Relaxed structures: amorphous Ti50Si33Ta17

A learned potential made each cell by melting and quenching, and DFT then relaxed it at 0 K.

A cell of the glass, with its volume free (Si32Ta16Ti48), relaxed in r2SCAN:
96
Lattice="11.5349 0 0 0 11.5349 0 0 0 11.5349" pbc="T T T"
Si 1.242 7.519 0.15
Ta 2.174 10.042 0.158
Ti 4.547 3.079 0.309
Ti 7.131 4.582 0.254
Si 9.708 5.252 0.324
Ti 4.81 11.532 0.493
Si 1.904 2.935 0.654
Ti 6.737 7.389 0.704
Si 9.81 0.261 0.821
Ti 9.921 7.912 0.883
Ti 7.687 10.356 0.865
Ti 9.407 3.084 1.554
Ti 0.25 5.601 1.599
Ti 5.359 9.192 1.938
Si 0.676 11.031 1.89
Ta 3.223 6.858 2.033
Ti 5.466 5.14 2.302
Ti 2.612 1.091 2.354
Ti 0.046 1.941 2.355
Ti 6.916 2.957 2.388
Ta 0.882 8.538 2.476
Si 4.537 2.588 2.633
Si 8.346 0.84 2.741
Ta 8.386 5.715 2.673
Si 7.955 8.441 2.654
Ti 2.405 4.15 2.838
Ti 3.135 10.032 3.004
Ta 10.047 10.12 3.003
Ti 5.544 0.233 3.064
Si 10.466 7.143 3.442
Si 1.235 6.312 3.88
Ta 11.144 4.238 4.037
Ti 5.922 7.347 3.966
Si 8.707 3.392 4.087
Si 4.138 5.447 4.34
Ti 7.642 10.469 4.407
Ti 0.874 11.221 4.379
Si 1.44 2.347 4.451
Ti 3.195 7.848 4.843
Si 3.392 0.264 4.887
Ti 10.324 1.407 4.974
Ti 6.913 1.761 4.989
Ta 4.217 2.84 5.057
Ti 6.683 4.811 5.112
Ta 8.623 7.921 5.144
Si 9.157 5.474 5.219
Ta 0.374 8.61 5.231
Ta 5.171 9.756 5.357
Si 9.871 10.208 5.554
Ti 2.16 4.627 5.713
Ta 11.354 6.124 6.393
Si 0.067 3.412 6.476
Si 6.403 7.29 6.572
Si 6.573 11.432 6.626
Ti 8.951 3.425 6.737
Ta 2.401 10.008 6.657
Ti 1.784 1.5 6.836
Ti 4.533 5.514 6.904
Si 11.445 11.323 6.889
Ti 8.867 0.463 7.023
Si 2.268 7.108 7.084
Ta 4.275 0.544 7.342
Ti 7.766 9.304 7.388
Ti 6.254 2.47 7.519
Si 3.574 3.166 7.539
Ti 8.852 6.578 7.733
Si 6.909 4.868 7.756
Ti 10.654 8.901 7.757
Ti 4.475 8.569 7.938
Si 10.65 4.626 8.374
Ti 1.696 4.713 8.404
Ti 10.99 1.961 8.503
Si 8.318 1.84 8.935
Ta 1.132 11.081 9.086
Si 3.655 6.383 9.163
Ti 6.249 6.831 9.288
Ti 1.878 8.284 9.315
Ta 6.829 11.261 9.251
Ti 4.979 4.118 9.423
Ti 8.587 4.198 9.647
Ti 3.793 10.642 9.657
Ta 9.68 11.265 9.701
Si 5.066 1.512 9.828
Ti 2.513 2.11 9.799
Ti 11.045 6.559 9.964
Ti 8.563 8.872 9.958
Si 11.223 9.186 10.315
Si 8.452 6.553 10.447
Si 6.008 9.299 10.634
Ti 0.079 3.838 10.673
Si 9.792 2.141 10.772
Ti 2.396 5.247 11.15
Ti 3.891 8.091 11.119
Ti 0.508 0.934 11.291
Ti 7.305 1.656 11.38
Si 4.899 5.74 11.391

A cell of the glass, with its volume free (Si34Ta18Ti52), relaxed in r2SCAN:
104
Lattice="11.8587 0 0 0 11.8587 0 0 0 11.8587" pbc="T T T"
Ti 9.049 10.779 0.037
Ti 10.53 1.641 0.176
Si 2.408 5.053 0.205
Ti 11.824 10.758 0.328
Si 5.296 8.665 0.51
Ti 3.197 10.384 0.576
Ta 9.401 6.525 0.87
Si 10.716 4.114 1.058
Ta 3.205 7.305 1.172
Ta 7.559 0.649 1.317
Si 5.742 4.346 1.312
Ta 0.43 6.359 1.32
Ti 8.223 3.404 1.476
Si 3.222 1.121 1.711
Ti 1.317 3.128 1.691
Ti 10.222 8.992 1.826
Ti 6.317 6.738 1.957
Ti 7.318 9.593 2.083
Si 5.245 11.417 2.094
Ti 5.557 2.1 2.393
Ti 3.581 4.756 2.404
Ta 0.887 0.1 2.523
Ti 1.331 8.734 2.562
Ta 9.695 11.585 2.806
Ta 10.931 2.309 3.039
Ta 4.319 9.274 3.037
Si 8.431 7.442 3.16
Ti 9.326 4.901 3.292
Si 0.039 4.715 3.411
Si 4.419 6.758 3.594
Ti 8.16 2.006 3.824
Ti 10.936 7.18 3.796
Si 11.376 9.867 3.888
Ti 6.342 4.451 3.965
Ti 1.846 6.393 3.999
Si 3.915 3.086 4.141
Ta 3.571 0.522 4.301
Ti 6.728 11.387 4.282
Si 2.234 10.139 4.486
Ti 6.313 8.387 4.682
Ti 1.428 2.959 4.768
Ta 9 9.362 4.77
Ti 0.394 0.072 5.048
Si 5.801 1.853 4.988
Si 4.67 10.255 5.448
Si 9.11 11.853 5.448
Ti 7.946 6.332 5.455
Si 8.622 3.903 5.553
Ta 3.828 5.218 5.611
Ta 3.386 7.999 5.719
Ti 10.577 2.225 5.829
Ti 11.237 5.138 5.905
Ti 0.561 8.491 5.886
Si 10.039 7.483 6.321
Si 2.298 1.271 6.515
Ti 7.594 1.733 6.752
Ti 4.153 2.86 6.831
Si 1.646 6.201 6.777
Si 5.74 6.992 6.806
Ta 6.35 4.382 6.894
Ti 4.806 0.255 7.01
Ti 2.394 10.626 7.027
Ti 7.374 10.753 7.185
Ti 10.412 9.941 7.325
Ti 0.191 0.552 7.559
Ta 1.362 3.577 7.604
Ti 9.105 5.248 7.745
Si 9.495 0.449 7.798
Ti 4.692 9.325 7.808
Ti 8.038 8.082 7.913
Si 2.151 8.186 8.075
Ti 3.921 6.187 8.337
Ti 11.355 7.545 8.429
Ti 10.358 2.68 8.555
Si 7.768 3.193 8.831
Si 11.395 5.013 8.773
Ti 5.788 1.303 9.034
Ta 2.954 1.759 9.104
Si 5.047 3.808 9.235
Ti 6.92 5.593 9.266
Si 5.847 7.809 9.393
Si 8.654 10.066 9.459
Si 3.772 11.185 9.634
Si 0.425 1.679 9.735
Ti 1.294 10.056 9.694
Si 2.808 4.334 9.752
Ti 10.832 11.433 9.821
Si 9.162 6.734 9.859
Ti 8.213 0.918 10.033
Ti 1.6 6.571 10.095
Ta 3.602 8.528 10.305
Ti 6.17 10.288 10.26
Ti 9.345 4.176 10.594
Ti 10.655 8.686 10.798
Ti 0.531 3.823 10.871
Si 11.165 6.123 10.89
Ti 4.8 5.87 11.145
Ta 6.63 2.985 11.185
Ti 7.579 8.08 11.314
Ti 1.811 0.769 11.536
Ta 5.035 0.645 11.61
Ti 3.805 2.986 11.785
Si 7.329 5.46 11.769
Si 1.315 8.588 11.808

A cell of the glass, with its volume free (Si32Ta16Ti48), relaxed in r2SCAN:
96
Lattice="11.5229 0 0 0 11.5229 0 0 0 11.5229" pbc="T T T"
Si 2.518 0.808 0.134
Si 10.341 0.006 0.205
Ti 10.977 4.218 0.617
Ti 3.219 8.221 0.581
Ta 3.406 3.197 0.767
Ta 8.109 4.949 0.823
Ti 1.134 10.322 0.83
Ta 7.63 10.942 0.807
Ta 4.609 11.075 0.82
Ti 8.84 2.156 0.891
Ta 10.124 9.093 1.014
Ti 7.878 7.678 1.11
Ti 0.403 1.657 1.326
Si 5.642 4.322 1.453
Ti 5.948 1.786 1.571
Si 10.29 6.512 1.568
Si 3.427 5.716 2.164
Ti 5.626 8.728 2.189
Ti 1.284 7.392 2.364
Si 3.073 9.814 2.59
Ta 1.414 3.871 2.717
Ti 10.039 11.432 2.719
Ta 2.711 0.891 2.886
Si 8.043 9.674 2.958
Ti 9.962 3.129 3.12
Ti 7.251 3.613 3.245
Si 7.882 1.062 3.265
Ti 5.945 6.078 3.276
Si 8.547 6.251 3.262
Ti 4.305 3.248 3.443
Ti 10.357 8.275 3.413
Ti 5.494 11.044 3.672
Ti 0.594 10.386 3.836
Si 0.292 1.581 3.897
Ti 11.165 5.654 3.903
Ti 3.908 7.851 4.021
Ti 2.637 5.457 4.766
Si 1.255 7.751 4.9
Ti 7.366 8.18 4.866
Si 4.069 1.159 5.118
Si 2.254 2.917 5.059
Si 9.477 9.952 5.103
Si 5.726 4.338 5.206
Ta 2.82 10.268 5.166
Ti 6.66 2.009 5.403
Ti 8.163 5.097 5.381
Ta 9.687 1.06 5.471
Ti 11.245 3.578 5.615
Ta 9.974 7.274 5.777
Si 5.174 9.265 5.771
Ti 7.165 10.971 6.029
Ti 1.253 0.842 6.232
Ti 5.442 6.569 6.212
Ta 0.229 9.367 6.645
Si 8.829 3.072 6.909
Ti 4.307 2.963 7.007
Si 3.424 5.405 7.129
Ta 0.773 6.267 7.073
Ti 3.197 8.019 7.072
Si 7.801 6.946 7.164
Ti 4.648 11.448 7.259
Ti 6.831 4.372 7.65
Ti 8.782 9.449 7.591
Ti 1.726 3.69 7.653
Si 2.241 10.459 7.742
Si 10.613 11.373 7.665
Ti 9.778 5.267 7.752
Ti 7.035 1.619 8.108
Ti 10.936 2.327 8.114
Ti 6.058 8.676 8.144
Si 2.621 1.29 8.318
Si 10.555 7.702 8.281
Si 5.194 6.107 8.797
Si 2.326 6.15 9.07
Ti 1.45 8.464 9.196
Si 11.504 4.557 9.497
Ti 6.302 10.941 9.465
Ti 9.061 0.398 9.553
Si 3.94 8.039 9.648
Ti 0.678 0.202 9.73
Ti 8.809 3.586 9.71
Ta 7.592 6.394 9.829
Si 3.62 4.262 9.872
Ti 10.682 9.609 9.907
Ti 3.504 10.526 9.904
Ta 4.52 1.632 9.99
Ti 1.594 2.752 10.312
Si 8.171 9.122 10.296
Ta 6.129 3.944 10.397
Si 10.695 2.162 10.634
Ti 10.188 6.611 10.557
Si 7.067 1.529 10.687
Ti 5.801 8.885 11.159
Ti 4.903 6.21 11.412
Ta 1.831 5.62 11.493
Si 0.672 7.978 11.489

A cell of the glass, with its volume free (Si34Ta18Ti52), relaxed in r2SCAN:
104
Lattice="11.8704 0 0 0 11.8704 0 0 0 11.8704" pbc="T T T"
Ta 5.006 11.052 0.035
Ta 10.978 6.22 0.118
Si 7.42 10.078 0.075
Ti 3.421 8.299 0.489
Ta 9.863 11.152 0.533
Si 7.096 4.036 0.56
Si 10.943 8.798 0.833
Si 3.611 3.916 1.069
Ti 2.768 1.226 1.17
Ti 5.486 6.11 1.241
Ta 11.772 1.684 1.417
Ti 8.732 2.085 1.483
Si 10.393 4.016 1.454
Si 8.66 5.802 1.502
Ti 8.467 8.294 1.53
Ti 0.57 10.751 1.686
Ti 1.065 4.269 1.921
Si 2.888 6.124 2.031
Ti 5.761 2.44 2.086
Ti 5.784 9.106 2.181
Ti 0.786 7.555 2.266
Ti 7.653 11.389 2.263
Si 5.056 0.07 2.363
Ti 3.206 10.331 2.498
Si 10.242 0.291 2.9
Ta 7.703 4.187 3.284
Ti 10.369 9.596 3.305
Ti 3.113 2.801 3.359
Ti 10.824 5.529 3.407
Si 6.356 6.818 3.454
Ti 4.572 4.82 3.597
Ti 1.086 0.754 3.706
Ti 3.861 7.676 3.7
Si 7.702 1.59 3.825
Ti 10.259 2.75 3.808
Si 7.885 9.395 3.917
Ti 8.787 7.105 4.13
Ta 1.431 9.366 4.248
Si 0.884 3.373 4.483
Ta 3.863 0.627 4.623
Ti 1.701 5.953 4.649
Ta 6.107 11.073 4.599
Si 5.755 2.781 4.675
Si 11.383 7.624 4.659
Si 3.848 9.803 5.115
Ti 8.926 11.662 5.058
Si 9.219 4.928 5.349
Si 11.433 10.876 5.302
Ti 6.561 5.182 5.509
Ti 6.01 8.234 5.671
Si 4.094 6.099 5.916
Ta 11.246 1.471 5.991
Ti 9.46 9.134 6.135
Ta 8.537 2.616 6.159
Ti 3.858 3.551 6.158
Ta 1.907 11.397 6.289
Ta 11.409 4.164 6.507
Si 7.995 6.861 6.566
Ti 0.432 8.858 6.724
Ti 6.312 0.95 6.782
Si 7.269 10.323 6.854
Ti 10.486 6.77 7
Si 1.079 6.377 7.145
Ti 3.186 8.176 7.114
Si 3.631 1.209 7.188
Ti 4.667 10.746 7.321
Si 6.424 3.511 7.375
Si 9.084 0.467 7.472
Ta 1.433 2.425 8.039
Ti 8.688 4.754 8.039
Ta 11.622 11.491 8.022
Ti 5.642 5.982 8.093
Si 5.516 8.55 8.332
Ti 2.806 5.123 8.436
Si 1.937 10.02 8.445
Ta 10.483 2.391 8.63
Ti 8.024 8.174 8.586
Si 10.537 9.004 8.602
Ti 4.461 2.944 8.843
Ti 7.674 1.897 9.038
Ta 11.842 4.943 9.175
Ti 0.966 7.612 9.341
Ti 6.844 10.509 9.408
Si 5.324 0.534 9.496
Ti 2.726 0.41 9.601
Si 9.836 6.465 9.628
Si 3.673 7.221 9.743
Ti 9.525 11.197 9.678
Si 6.714 4.127 9.753
Ti 3.912 9.768 9.856
Ti 0.259 9.87 10.552
Ta 2.436 3.129 10.681
Ti 0.294 0.58 10.804
Ti 4.632 5.111 10.766
Ti 9.248 8.649 10.827
Ti 9.169 4.029 10.852
Ti 5.976 8.178 10.945
Si 9.785 1.516 11.023
Ti 7.64 6.219 10.971
Ti 5.108 2.378 11.302
Ti 11.771 3.403 11.266
Ti 7.36 0.74 11.51
Ta 1.957 5.822 11.466
Si 2.406 10.802 11.795

A cell of the glass, with its volume free (Si32Ta16Ti48), relaxed in r2SCAN:
96
Lattice="11.5408 0 0 0 11.5408 0 0 0 11.5408" pbc="T T T"
Si 3.819 2.415 0.124
Si 4.841 7.171 0.057
Ta 9.992 8.155 0.08
Ti 4.211 9.81 0.199
Ti 7.499 10.175 0.329
Ta 0.695 6.412 0.379
Ti 5.794 0.81 0.833
Ta 1.456 3.578 0.886
Ti 5.317 4.477 1.055
Si 8.659 0.702 1.224
Si 3.063 6.098 1.387
Ti 10.454 2.549 1.456
Si 1.899 10.167 1.536
Ti 7.705 3.041 1.604
Ti 8.516 5.874 1.775
Si 0.377 8.476 1.857
Si 8.377 8.451 2.148
Si 5.777 9.945 2.212
Si 11.118 4.953 2.272
Ti 6.024 7.325 2.27
Ti 0.897 0.908 2.428
Ti 10.189 10.452 2.386
Ti 3.591 8.402 2.843
Ta 3.704 11.355 2.795
Ti 3.261 2.472 2.88
Si 5.812 2.063 3.058
Ti 7.341 0.068 3.398
Ti 1.341 6.471 3.392
Ta 6.381 4.747 3.528
Ti 10.392 7.465 3.582
Ta 3.682 5.2 3.684
Ti 9.717 1.632 3.773
Ti 9.133 4.289 3.776
Ti 1.223 9.427 4.01
Ta 0.672 3.176 4.113
Ti 7.871 7.072 4.419
Si 8.568 9.579 4.369
Si 5.292 7.006 4.572
Si 11.51 0.037 4.688
Ti 5.972 9.404 4.694
Si 2.188 0.954 4.759
Si 4.854 3.149 4.936
Si 3.494 10.048 5.017
Ti 4.793 0.696 5.12
Si 11.077 5.291 5.118
Ti 7.333 2.38 5.183
Si 2.017 5.317 5.648
Ti 3.102 7.693 5.69
Si 10.556 9.315 5.657
Si 7.584 4.915 5.815
Ti 9.424 0.148 6.132
Ti 0.418 7.348 6.204
Si 6.909 11.476 6.234
Ti 9.782 3.16 6.343
Ti 2.853 3.008 6.367
Ta 4.895 5.236 6.394
Ti 1.353 10.314 6.616
Ti 9.472 6.22 6.893
Ti 0.497 1.412 6.974
Ti 6.543 7.196 7.046
Ti 8.108 9.125 7.072
Si 3.192 0.574 7.342
Ti 4.977 10.189 7.253
Ti 0.457 4.199 7.416
Ti 5.39 1.829 7.477
Si 7.956 1.918 7.676
Ti 2.513 5.701 8.149
Si 4.145 7.738 8.062
Ti 7.203 4.243 8.178
Si 1.54 8.201 8.219
Ti 10.644 9.547 8.397
Si 4.41 3.93 8.514
Si 9.975 0.728 8.559
Si 9.773 4.332 8.773
Ta 7.445 11.344 8.941
Ta 2.918 10.113 9.143
Ti 2.495 2.367 9.24
Si 0.671 0.001 9.315
Ta 8.447 6.667 9.268
Ta 11.306 6.682 9.274
Ti 5.565 5.989 9.453
Ta 5.857 8.901 9.575
Si 8.494 9.186 9.765
Ta 4.733 0.289 9.888
Si 1.031 4.534 9.997
Ti 11.355 2.252 10.185
Ti 5.91 2.771 10.241
Ti 2.803 7.475 10.324
Ta 8.629 2.188 10.433
Ti 3.45 4.833 10.769
Ti 0.824 9.32 10.84
Si 7.454 4.706 10.936
Ti 10.116 11.117 10.897
Ti 10.163 4.685 11.266
Ta 2.105 0.562 11.439
Ti 7.299 7.41 11.461

A cell of the glass, with its volume free (Si34Ta18Ti52), relaxed in r2SCAN:
104
Lattice="11.8512 0 0 0 11.8512 0 0 0 11.8512" pbc="T T T"
Si 10.385 10.888 0.103
Ti 1.335 4.083 0.174
Ti 10.998 6.223 0.213
Ti 2.228 7.358 0.497
Si 7.256 8.567 0.745
Ti 8.688 2.976 0.772
Si 3.614 2.471 1.008
Ti 4.151 4.798 0.97
Ti 4.636 0.197 1.148
Si 6.678 4.514 1.141
Ti 2.538 10.257 1.147
Ta 11.515 8.68 1.184
Si 7.25 0.413 1.454
Ti 5.618 6.872 1.477
Si 9.185 7.382 1.492
Si 0.276 1.947 1.588
Ti 9.741 0.86 1.98
Ti 8.844 10.081 1.995
Ti 0.205 11.259 1.955
Ti 10.878 4.132 2.169
Si 0.666 6.322 2.241
Si 3.865 8.498 2.382
Ti 1.655 3.874 2.538
Ti 5.936 10.05 2.603
Ti 6.142 2.526 2.698
Ti 8.485 5.209 2.909
Ti 2.551 1.136 2.991
Ti 1.371 8.645 3.205
Ta 3.201 6.152 3.269
Si 3.936 3.615 3.522
Ti 7.667 7.79 3.514
Si 9.185 2.806 3.644
Ta 5.867 5.297 3.733
Ti 10.485 7.269 3.689
Si 4.914 0.459 3.921
Ta 11.683 1.616 4.071
Ti 7.603 0.621 4.166
Ti 3.384 10.281 4.202
Ti 10.248 10.716 4.282
Si 0.974 11.137 4.383
Ti 5.166 8.057 4.712
Si 7.402 9.997 4.74
Ta 0.971 6.112 4.8
Ta 1.86 3.429 5.029
Ti 10.612 4.295 5.305
Ta 7.435 3.687 5.369
Si 2.735 7.909 5.536
Si 9.328 8.703 5.552
Ti 4.897 2.436 5.692
Ti 0.349 8.996 5.742
Ti 2.602 0.679 5.806
Ti 9.655 1.706 6.01
Ta 8.566 6.24 6.027
Ti 3.512 5.349 6.068
Ti 5.548 11.133 6.141
Si 6.006 6.14 6.219
Si 11.024 6.776 6.402
Si 0.429 1.911 6.533
Si 7.148 1.377 6.636
Ti 11.404 11.486 6.696
Ti 8.568 11.02 6.795
Si 0.79 4.858 7.11
Ta 7.008 8.537 7.119
Ta 3.194 9.935 7.279
Si 9.05 3.896 7.379
Ta 2.532 2.944 7.67
Ti 1.423 7.289 7.753
Si 4.012 0.688 7.885
Ta 10.312 8.724 7.993
Si 4.713 4.3 8.085
Ti 4.616 7.051 8.226
Si 0.815 9.808 8.275
Ti 7.178 5.284 8.386
Si 9.174 1.111 8.496
Ti 11.154 2.903 8.494
Ti 1.532 0.403 8.75
Ti 10.372 5.72 8.783
Ti 6.524 0.309 8.912
Si 6.304 2.804 8.927
Si 5.287 9.641 8.946
Si 8.472 7.273 8.973
Si 8.108 9.948 9.187
Ti 10.695 11.077 9.377
Ti 2.939 5.313 9.567
Ti 0.793 5.173 9.701
Ta 2.849 8.598 9.761
Ti 8.535 3.149 9.898
Si 1.344 2.617 9.988
Ta 3.936 2.351 10.09
Si 0.155 7.731 10.191
Ti 6.493 7.787 10.257
Ta 3.868 11.381 10.302
Ti 5.739 4.824 10.523
Ti 8.514 0.46 10.944
Si 10.591 4.089 10.942
Si 4.296 6.783 11.034
Ta 9.514 8.632 10.975
Ta 0.849 10.236 10.96
Ta 11.022 1.489 11.126
Ti 8.352 5.757 11.278
Ti 6.578 10.655 11.295
Ti 6.173 2.161 11.632
Ti 1.948 0.845 11.814
Ti 4.67 9.201 11.823
